Relaxed point defects in GaAl3N4 (Pm)

Each is one defect in a periodic cell, named by the atoms that it adds and removes. Nearby atoms may have rearranged, and its site needn't be the most stable one. Unless it was free, the lattice is the bulk crystal's, which may come from another functional.

Cr in place of one Ga atom (Al24CrGa7N32, atomic moments summing to 2.6 μB), loosely relaxed in r2SCAN:
64
Lattice="-5.0348 6.2501 -5.4107 -5.0348 -6.2501 -5.4107 -5.0419 6.2501 5.4104" pbc="T T T"
N -8.168 -1.566 -8.12
Al -10.067 1.571 -8.101
N -8.168 1.566 -8.12
N -10.709 4.698 -6.362
Al -7.554 -1.565 -6.328
N -10.708 1.574 -6.345
Al -7.554 1.564 -6.328
Al -12.608 4.692 -6.334
Al -7.555 4.685 -6.342
N -8.107 0 -5.421
Ga -10.071 3.135 -5.414
N -8.103 3.129 -5.419
Cr -5.095 6.249 -5.391
N -5.658 -3.129 -3.568
Al -7.556 0 -3.611
N -5.658 -0.001 -3.577
N -10.697 3.13 -3.577
Al -7.558 3.13 -3.606
N -5.657 3.128 -3.568
Al -12.616 6.25 -3.605
N -10.704 6.25 -3.579
Al -7.56 6.25 -3.582
N -5.656 6.25 -3.488
N -8.169 -1.563 -2.726
Al -5.043 -1.56 -2.719
N -3.141 -1.562 -2.721
Al -10.069 1.559 -2.739
N -8.169 1.563 -2.726
Al -5.043 1.56 -2.719
N -3.141 1.561 -2.721
Al -10.081 4.688 -2.718
N -8.179 4.684 -2.712
Al -5.032 4.678 -2.69
Al -10.081 7.811 -2.718
N -8.179 7.815 -2.712
N -10.706 1.569 -0.991
N -5.674 1.551 -0.951
N -10.709 4.686 -0.953
N -10.709 7.813 -0.952
N -10.706 10.931 -0.992
Al -7.573 1.558 -0.923
Al -2.52 1.565 -0.931
Al -7.56 4.685 -0.917
N -5.673 4.676 -0.934
Al -7.56 7.815 -0.917
N -8.149 0 -0.004
Ga -5.024 -0.001 -0.003
N -3.045 0 0
Ga -10.073 3.122 -0.003
N -8.113 3.121 -0.007
Ga -5.036 3.114 -0.003
N -3.069 3.12 -0.009
Ga -10.072 6.25 -0.007
N -8.111 6.25 -0.008
Ga -5.038 6.25 -0.01
Ga -10.073 9.377 -0.004
N -8.113 9.378 -0.007
Al -7.563 3.123 1.805
N -5.662 3.119 1.834
Al -2.524 3.12 1.805
Al -7.563 6.25 1.801
N -5.664 6.25 1.827
Al -7.563 9.377 1.805
Al -5.034 4.69 2.671

Cr in place of one Ga atom (Al24CrGa7N32, charge +2, atomic moments summing to 0.9 μB), relaxed in r2SCAN:
64
Lattice="-5.0348 6.2501 -5.4107 -5.0348 -6.2501 -5.4107 -5.0419 6.2501 5.4104" pbc="T T T"
N -8.178 -1.563 -8.135
Al -10.047 1.61 -8.126
N -8.166 1.57 -8.139
N -10.704 1.561 -6.384
Al -12.603 4.649 -6.362
N -10.726 4.699 -6.357
Al -7.559 -1.56 -6.334
Al -7.555 1.565 -6.335
Al -7.597 4.696 -6.332
Ga -10.064 0.006 -5.43
N -8.105 0.004 -5.426
Ga -10.075 3.125 -5.42
N -8.1 3.134 -5.429
Ga -5.011 3.079 -5.381
N -5.631 6.274 -3.697
N -5.66 -3.113 -3.576
Al -7.55 0.006 -3.621
N -5.654 0.004 -3.579
N -10.698 3.115 -3.563
Al -7.566 3.132 -3.615
N -5.666 3.123 -3.572
Al -12.612 6.249 -3.571
Al -7.609 6.25 -3.622
N -10.718 6.253 -3.589
Al -10.064 1.554 -2.755
N -8.175 -1.557 -2.727
N -3.124 -1.558 -2.712
Al -5.038 -1.546 -2.714
N -8.183 1.566 -2.728
Al -5.045 1.556 -2.712
N -3.134 1.565 -2.714
Al -10.08 4.69 -2.727
N -8.171 4.695 -2.728
Al -5.024 4.657 -2.721
Al -10.076 7.818 -2.729
N -8.166 7.81 -2.732
Al -7.577 1.601 -0.953
N -10.711 4.679 -0.963
N -5.67 4.702 -0.976
N -10.708 7.829 -0.965
N -10.676 1.483 -0.875
N -5.697 1.555 -0.945
Al -2.573 1.558 -0.923
Al -7.559 4.703 -0.93
Al -7.558 7.804 -0.932
N -10.64 11.023 -0.901
N -8.265 0 -0.019
Ga -5.048 0.003 -0.008
N -3.081 0 -0.016
Cr -0.024 -0.002 -0.023
N -8.105 3.134 -0.01
Ga -5.043 3.131 -0.016
N -3.069 3.122 -0.018
Ga -10.045 3.176 0.024
Ga -10.073 6.253 -0.011
N -8.115 6.254 -0.013
N -8.111 9.373 -0.01
Al -7.552 3.136 1.803
N -5.655 3.143 1.842
Al -2.527 3.126 1.794
Al -7.57 6.256 1.794
N -5.669 6.259 1.829
Al -7.561 9.372 1.806
Al -5.022 4.709 2.638
